Relaxed surfaces of AsCsF6 (R-3m)

Miller indices refer to the conventional cell with roughly a = 5.6 Å, c = 15.0 Å. A slab's termination, or an adsorbate's site, needn't be the most stable one. Unless it was free, the lattice is the bulk crystal's, which may come from another functional.

A (01-12) slab (3 As, 3 Cs and 18 F atoms), relaxed in r2SCAN:
24
Lattice="5.6806 0 0 0 6.0484 0 0 0 26.931" pbc="T T F"
F 1.239 0.207 8.212
F 4.441 0.207 8.212
F 0 2.304 8.636
As 0 0.699 9.318
Cs 2.84 3.745 9.384
F 0 5.151 10.03
F 1.227 1.194 10.459
F 4.454 1.194 10.459
F 1.609 3.624 12.328
F 4.072 3.624 12.328
F 2.84 5.701 12.798
Cs 0 1.07 13.466
As 2.84 4.094 13.466
F 2.84 2.487 14.133
F 1.609 4.564 14.603
F 4.072 4.564 14.603
F 1.227 0.946 16.472
F 4.454 0.946 16.472
F 0 3.037 16.901
Cs 2.84 4.443 17.547
As 0 1.441 17.613
F 0 5.884 18.295
F 1.239 1.933 18.719
F 4.441 1.933 18.719

A (12-32) slab (6 As, 6 Cs and 36 F atoms), relaxed in r2SCAN:
48
Lattice="8.2977 0 0 3.369 9.4747 0 0 0 27.9773" pbc="T T F"
F 4.686 7.887 8.226
F 10.5 8.168 8.317
F 3.231 6.019 8.932
As 3.446 7.675 9.419
Cs 7.604 7.577 9.502
F 3.659 9.308 9.957
F 8.874 4.112 10.069
F 6.514 4.779 10.311
F 4.659 7.151 10.574
F 10.528 7.437 10.668
F 7.182 2.467 10.857
As 7.706 4.036 11.351
Cs 3.51 4.232 11.43
F 5.103 0.256 11.681
F 2.761 0.991 11.828
F 8.225 5.624 11.874
F 8.901 3.318 12.401
F 6.753 8.177 12.504
F 6.546 4.021 12.65
As 3.904 0.301 12.944
Cs 8.055 0.266 12.989
F 4.424 1.901 13.396
F 4.554 6.053 13.771
F 10.502 6.763 13.913
F 8.423 9.101 14.064
F 2.704 0.336 14.206
F 2.833 4.489 14.582
As 3.354 6.088 15.034
Cs 7.5 6.123 14.988
F 9.01 2.368 15.327
F 3.874 7.687 15.473
F 6.655 3.071 15.576
F 7.33 0.765 16.104
F 4.497 5.398 16.149
F 10.452 6.133 16.296
Cs 3.748 2.157 16.547
As 7.85 2.353 16.626
F 8.374 3.923 17.121
F 8.397 8.426 17.309
F 5.967 8.713 17.404
F 0.744 1.61 17.666
F 6.682 2.277 17.908
F 6.968 6.556 18.02
Cs 3.023 8.287 18.476
As 7.18 8.189 18.559
F 4.027 0.37 19.045
F 8.424 7.696 19.66
F 5.941 7.977 19.751

A (11-26) slab (6 As, 6 Cs and 36 F atoms), relaxed in r2SCAN:
48
Lattice="8.2977 0 0 -3.8889 9.0379 0 0 0 28.9881" pbc="T T F"
F -2.122 7.451 8.111
F -3.746 9.018 9.142
F 4.478 6.632 9.735
As -2.584 7.855 9.713
F 2.532 0.073 9.768
Cs 1.587 7.932 9.92
F 5.166 1.975 10.067
F -1.421 6.726 10.358
F -1.47 3.536 11.056
F -3.023 8.283 11.36
F 6.878 1.136 11.62
As 5.672 2.4 11.669
F 4.449 3.636 11.745
Cs 1.506 2.291 11.777
F 2.002 5.465 11.88
F 4.53 1.244 12.322
F 0.361 7.081 12.738
F 6.172 2.798 13.29
F 2.738 7.329 13.309
Cs -2.56 6.012 13.421
As 1.563 6.055 13.463
F 0.393 4.772 13.61
F 2.005 0.056 13.951
F 2.764 5.024 14.186
F 0.355 1.674 14.802
F 1.114 6.642 15.037
F 2.727 1.926 15.378
As 1.557 0.643 15.525
Cs 5.68 0.686 15.567
F 5.245 3.9 15.698
F -3.507 8.406 15.679
F -1.13 8.655 16.25
F -1.41 5.454 16.666
F 1.118 1.233 17.108
F 6.968 3.062 17.243
Cs 1.613 4.407 17.211
As 5.745 4.298 17.319
F 4.539 5.562 17.368
F 2.253 7.453 17.628
F 4.59 3.162 17.933
F 0.651 9.01 18.63
F 6.251 4.723 18.921
Cs -2.357 7.804 19.068
F 0.588 6.625 19.22
F 6.939 0.066 19.253
As 1.814 7.881 19.275
F 2.976 6.718 19.846
F 1.352 8.285 20.877

A (02-21) slab (10 As, 10 Cs and 60 F atoms), relaxed in r2SCAN:
80
Lattice="10.68 0 0 3.0214 10.952 0 0 0 28.582" pbc="T T F"
F 11.319 4.445 8.471
F 11.923 6.855 8.515
F 12.405 10.141 8.457
F 4.186 10.467 8.543
F 10.36 1.468 8.595
Cs 2.865 2.05 8.57
F 2.996 5.095 8.676
As 1.542 5.498 9.535
As 13.509 10.938 9.518
F 6.283 1.368 10.301
F 10.741 5.841 10.407
F 7.917 6.757 10.433
F 9.144 0.516 10.504
F 2.974 9.52 10.496
F 0.908 0.83 10.601
Cs 8.822 3.546 10.613
F 1.795 4.108 10.584
Cs 10.411 8.855 10.599
F 2.417 6.481 10.656
F 4.151 0.386 11.014
F 5.888 8.037 11.044
F 4.462 2.821 11.07
F 5.909 5.561 11.231
As 5.318 1.46 11.748
As 6.882 6.865 11.83
F 6.167 0.099 12.415
F 6.476 2.539 12.469
F 7.888 8.145 12.472
F 7.902 5.699 12.647
Cs 4.968 10.206 13.115
F 4.339 1.558 13.179
F 9.607 2.056 13.245
F 10.588 4.318 13.228
Cs 3.412 4.874 13.236
F 5.884 6.967 13.263
F 11.094 7.483 13.316
F 2.84 7.932 13.28
F 11.922 9.806 13.272
F 1.376 2.353 13.401
As 10.68 2.946 14.291
As 12.191 8.422 14.291
F 9.304 3.54 15.181
Cs 7.268 1.019 15.346
F 1.073 3.837 15.337
F 12.46 7.039 15.31
F 10.862 8.912 15.302
F 2.608 9.362 15.266
F 7.817 9.877 15.319
F 10.772 1.574 15.354
F 6.341 4.334 15.403
Cs 8.734 6.639 15.467
F 2.778 0.194 15.935
F 4.204 3.353 16.113
F 5.814 8.699 16.11
F 4.513 5.794 16.167
As 5.362 4.433 16.834
As 6.82 9.98 16.752
F 4.771 0.332 17.351
F 6.218 3.072 17.512
F 7.813 8.808 17.538
F 6.529 5.507 17.568
F 11.284 10.364 17.926
F 8.885 1.785 17.998
Cs 1.858 2.347 17.969
F 9.772 5.062 17.981
Cs 3.29 7.99 17.983
F 1.536 5.377 18.078
F 10.727 7.325 18.086
F 5.785 10.088 18.149
F 10.619 0.051 18.175
F 4.397 4.524 18.281
As 9.138 0.395 19.047
As 10.872 5.907 19.064
F 7.684 0.797 19.906
Cs 7.815 3.843 20.012
F 11 4.425 19.987
F 9.516 6.378 20.039
F 10.041 1.448 20.111
F 11.977 6.704 20.125
F 12.458 9.99 20.067

A (02-21) slab (16 As, 16 Cs and 96 F atoms), relaxed in r2SCAN:
128
Lattice="10.68 0 0 3.0214 10.952 0 0 0 35.8671" pbc="T T F"
F 2.593 5.121 8.245
F 3.921 10.618 8.211
Cs 2.857 2.089 8.376
F 12.136 10.543 8.524
F 10.868 4.732 8.552
F 11.727 7.053 8.582
F 10.363 1.721 8.749
As 12.096 5.599 9.433
As 10.467 0.124 9.459
F 2.935 9.533 10.227
F 1.751 4.116 10.328
F 1.147 0.701 10.416
F 2.63 6.405 10.363
F 7.953 6.969 10.385
F 6.509 1.375 10.454
F 9.384 0.647 10.728
Cs 8.806 3.703 10.743
F 10.903 6.005 10.652
Cs 10.404 9.042 10.709
F 4.278 0.42 10.818
F 4.577 2.859 10.792
F 5.767 8.041 10.859
F 6.06 5.594 11.167
As 5.292 1.541 11.688
As 6.856 7.032 11.737
F 7.684 8.445 12.344
F 6.297 2.671 12.545
F 6.005 0.228 12.578
F 7.963 6.023 12.646
F 4.064 1.709 12.906
F 1.063 2.493 12.971
Cs 3.42 4.925 13.002
F 2.583 8.005 13.044
Cs 4.935 10.255 13.029
F 5.792 7.08 13.122
F 9.346 2.178 13.458
F 10.33 4.432 13.506
F 10.865 7.636 13.477
F 11.791 9.915 13.517
As 10.691 2.917 14.287
As 12.167 8.42 14.331
F 11.046 1.407 15.072
F 1.344 3.672 15.115
F 12.538 6.926 15.14
F 2.785 9.212 15.179
F 6.525 4.19 15.414
Cs 7.238 1.002 15.474
F 8.051 9.611 15.465
F 9.632 3.343 15.605
Cs 8.798 6.458 15.559
F 11.068 8.84 15.614
F 3.269 0.344 15.815
F 4.219 3.431 15.808
F 4.737 5.841 15.81
F 5.733 8.895 15.873
As 5.338 4.451 16.664
As 6.868 9.918 16.708
F 5.939 3.058 17.521
F 6.466 5.462 17.523
F 8.007 10.932 17.544
F 7.445 8.537 17.6
F 10.336 0.089 17.919
Cs 1.899 2.417 17.913
F 4.158 4.71 17.918
F 11.862 5.602 17.949
F 5.685 10.223 17.948
Cs 3.441 7.895 17.954
F 8.576 1.775 18.267
F 9.554 4.85 18.344
F 10.081 7.254 18.346
F 11.034 10.332 18.323
As 9.152 0.395 19.159
As 10.682 5.862 19.203
F 10.287 1.417 19.994
F 11.283 4.472 20.058
F 11.801 6.882 20.059
F 12.752 9.969 20.052
F 4.952 1.473 20.253
Cs 7.223 3.854 20.308
F 6.388 6.97 20.262
F 7.969 0.701 20.402
Cs 8.782 9.31 20.394
F 9.495 6.122 20.453
F 2.555 1.101 20.688
F 3.482 3.386 20.727
F 3.996 6.641 20.752
F 4.974 8.906 20.795
As 3.853 1.893 21.536
As 5.329 7.395 21.58
F 4.229 0.397 22.35
F 5.155 2.676 22.39
F 5.69 5.88 22.361
F 6.675 8.134 22.409
F 10.229 3.233 22.745
Cs 0.405 0.057 22.838
F 2.757 2.307 22.823
Cs 1.92 5.387 22.865
F 4.277 7.82 22.896
F 11.957 8.603 22.961
F 8.057 4.289 23.221
F 9.723 7.641 23.322
F 10.015 10.085 23.289
F 8.337 1.867 23.523
As 9.164 3.28 24.13
As 10.728 8.772 24.179
F 9.96 4.718 24.7
F 10.253 2.271 25.008
F 11.742 9.893 25.049
Cs 7.214 6.61 25.124
F 11.443 7.453 25.076
F 6.636 9.665 25.139
Cs 5.616 1.271 25.158
F 5.117 4.308 25.215
F 9.511 8.938 25.413
F 8.067 3.344 25.482
F 2.71 3.908 25.504
F 3.589 6.196 25.539
F 4.193 9.612 25.451
F 2.405 0.779 25.64
As 3.924 4.714 26.434
As 5.553 10.188 26.408
F 5.657 8.591 27.118
F 4.293 3.26 27.285
F 5.152 5.581 27.315
F 6.906 10.722 27.343
Cs 2.483 8.223 27.491
F 2.747 5.191 27.623
F 4.44 10.647 27.656
